Relaxed structures from a DFT study of a free-standing 1.24 nm thick (111) film of NiSi2 (Fm-3m); 12 atomic layers, both faces Si-terminated and cut 0.78 Å above the next Ni layer, with 8 F atoms/nm² adsorbed in an ordered layer on the top face

They can include metastable forms, forms that only their symmetry keeps from distorting, and reference structures, such as a clean host or a free molecule. Many lattices were held, and may come from another functional.

A film (1 F, 4 Ni and 8 Si atoms), relaxed in PBEsol:
13
Lattice="3.8064 0 0 1.9032 3.2965 0 0 0 25.9" pbc="T T F"
Si 3.808 2.081 7.541
Ni 1.905 0.982 8.257
Si 1.905 3.178 8.958
Si 1.903 0.968 10.547
Ni 1.903 3.164 11.315
Si 3.806 2.061 12.096
Si 1.899 3.123 13.674
Ni 3.802 2.021 14.39
Si 1.898 0.919 15.209
Si 3.798 1.972 16.867
Ni 1.895 0.872 17.438
Si 1.895 3.071 18.35
F 1.894 3.064 19.961

A film (1 F, 4 Ni and 8 Si atoms), relaxed in PBEsol:
13
Lattice="3.8064 0 0 1.9032 3.2965 0 0 0 25.9" pbc="T T F"
Si 3.838 2.247 7.512
Ni 1.935 1.149 8.228
Si 0.033 0.052 8.928
Si 1.941 1.164 10.518
Ni 0.039 0.067 11.286
Si 3.847 2.27 12.066
Si 3.866 0.114 13.643
Ni 3.867 2.315 14.36
Si 1.966 1.22 15.176
Si 3.892 2.361 16.833
Ni 1.99 1.264 17.404
Si 3.892 0.163 18.316
F 3.9 0.178 19.927

A film (1 F, 4 Ni and 8 Si atoms), relaxed in PBEsol:
13
Lattice="3.8064 0 0 1.9032 3.2965 0 0 0 25.9" pbc="T T F"
Si 3.901 2.115 7.462
Ni 1.997 1.016 8.177
Si 1.997 3.214 8.881
Si 1.997 1.016 10.469
Ni 1.997 3.214 11.238
Si 3.901 2.115 12.024
Si 1.997 3.214 13.597
Ni 3.901 2.115 14.317
Si 1.997 1.016 15.142
Si 3.901 2.115 16.792
Ni 1.997 1.016 17.371
Si 1.997 3.214 18.286
F 1.997 3.214 19.898

A film (1 F, 4 Ni and 8 Si atoms), relaxed in r2SCAN:
13
Lattice="3.8064 0 0 1.9032 3.2965 0 0 0 25.9" pbc="T T F"
Si 3.901 2.115 7.518
Ni 1.997 1.016 8.228
Si 1.997 3.214 8.901
Si 1.997 1.016 10.507
Ni 1.997 3.214 11.272
Si 3.901 2.115 12.022
Si 1.997 3.214 13.62
Ni 3.901 2.115 14.317
Si 1.997 1.016 15.104
Si 3.901 2.115 16.811
Ni 1.997 1.016 17.322
Si 1.997 3.214 18.214
F 1.997 3.214 19.815
